Relaxed crystal structures

Li3Mg2IrO6 (C2/m), relaxed in r2SCAN:
{"group": "C2/m", "cell": {"a": 5.121, "b": 8.942, "c": 5.091, "beta": 109.2}, "sites": [["Li", "2a", 0, 0, 0], ["Li", "4g", 0, 0.3311, 0], ["Mg", "4h", 0, 0.1691, 0.5], ["Ir", "2d", 0, 0.5, 0.5], ["O", "4i", 0.2591, 0, 0.7254], ["O", "8j", 0.2376, 0.3388, 0.7341]]}

Li3Mg2OsO6 (C2/m), relaxed in r2SCAN:
{"group": "C2/m", "cell": {"a": 5.15, "b": 8.914, "c": 5.117, "beta": 109.66}, "sites": [["Li", "2a", 0, 0, 0], ["Li", "4g", 0, 0.336, 0], ["Mg", "4h", 0, 0.1668, 0.5], ["Os", "2d", 0, 0.5, 0.5], ["O", "4i", 0.2573, 0, 0.7282], ["O", "8j", 0.2361, 0.3406, 0.7309]]}

Li3MnO4 (Pmn21), relaxed in r2SCAN:
{"group": "Pmn2_1", "cell": {"a": 6.25, "b": 5.37, "c": 4.917}, "sites": [["Li", "4b", 0.2476, 0.3296, 0.987], ["Li", "2a", 0.5, 0.8381, 0.9861], ["Mn", "2a", 0, 0.8282, -0.0054], ["O", "4b", 0.2228, 0.6797, 0.8853], ["O", "2a", 0, 0.1273, 0.8879], ["O", "2a", 0.5, 0.1763, 0.8382]]}

LiAc2OsO6 (P21/c), relaxed in r2SCAN:
{"group": "P2_1/n", "cell": {"a": 5.703, "b": 5.644, "c": 7.999, "beta": 89.96}, "sites": [["Ac", "4e", 0.5032, 0.5183, 0.2494], ["Li", "2b", 0.5, 0, 0], ["Os", "2c", 0, 0.5, 0], ["O", "4e", 0.22, 0.236, 0.9683], ["O", "4e", 0.2615, 0.7218, 0.9686], ["O", "4e", 0.4405, 0.9937, 0.2583]]}

Li2RuNbO6 (R3), relaxed in r2SCAN:
{"group": "R3", "cell": {"a": 5.087, "c": 13.614}, "sites": [["Li", "3a", 0, 0, 0.279], ["Li", "3a", 0, 0, 0.7744], ["Ru", "3a", 0, 0, 0.9902], ["Nb", "3a", 0, 0, 0.4944], ["O", "9b", 0.0442, 0.3356, 0.0631], ["O", "9b", 0.6558, 0.9547, 0.5647]]}

Li2WReO6 (R3), relaxed in r2SCAN:
{"group": "R3", "cell": {"a": 5.09, "c": 13.587}, "sites": [["Li", "3a", 0, 0, 0.279], ["Li", "3a", 0, 0, 0.7794], ["Re", "3a", 0, 0, 0.9952], ["W", "3a", 0, 0, 0.4954], ["O", "9b", 0.0514, 0.3432, 0.0766], ["O", "9b", 0.6667, 0.9535, 0.5731]]}

Li2OsNbO6 (Pc), relaxed in r2SCAN:
{"group": "Pc", "cell": {"a": 7.449, "b": 5.08, "c": 5.397, "beta": 94.74}, "sites": [["Os", "2a", 0, 0.7518, 0], ["Nb", "2a", 0.4999, 0.2465, 0.5272], ["Li", "2a", 0.7179, 0.75, 0.5887], ["Li", "2a", 0.2139, 0.2508, 0.077], ["O", "2a", 0.0722, 0.9455, 0.3032], ["O", "2a", 0.9478, 0.441, 0.1904], ["O", "2a", 0.7576, 0.8801, 0.9851], ["O", "2a", 0.5802, 0.4413, 0.8111], ["O", "2a", 0.4492, 0.9207, 0.6725], ["O", "2a", 0.2549, 0.3722, 0.4961]]}

Li2OsNbO6 (R-3), relaxed in r2SCAN:
{"group": "R-3", "cell": {"a": 5.19, "c": 28.127}, "sites": [["Li", "6c", 0, 0, 0.0696], ["Li", "6c", 0, 0, 0.4324], ["Nb", "6c", 0, 0, 0.179], ["Os", "6c", 0, 0, 0.3306], ["O", "18f", 0.6844, 0.9758, 0.8723], ["O", "18f", 0.6771, 0.9721, 0.371]]}

Li2OsNbO6 (Pnn2), relaxed in r2SCAN:
{"group": "Pnn2", "cell": {"a": 5.144, "b": 4.934, "c": 8.526}, "sites": [["Os", "2a", 0, 0, 0.095], ["Nb", "2b", 0, 0.5, 0.4032], ["Li", "2a", 0, 0, 0.682], ["Li", "2b", 0, 0.5, 0.8106], ["O", "4c", 0.145, 0.244, 0.2535], ["O", "4c", 0.1718, 0.2071, 0.9271], ["O", "4c", 0.1758, 0.2993, 0.5851]]}
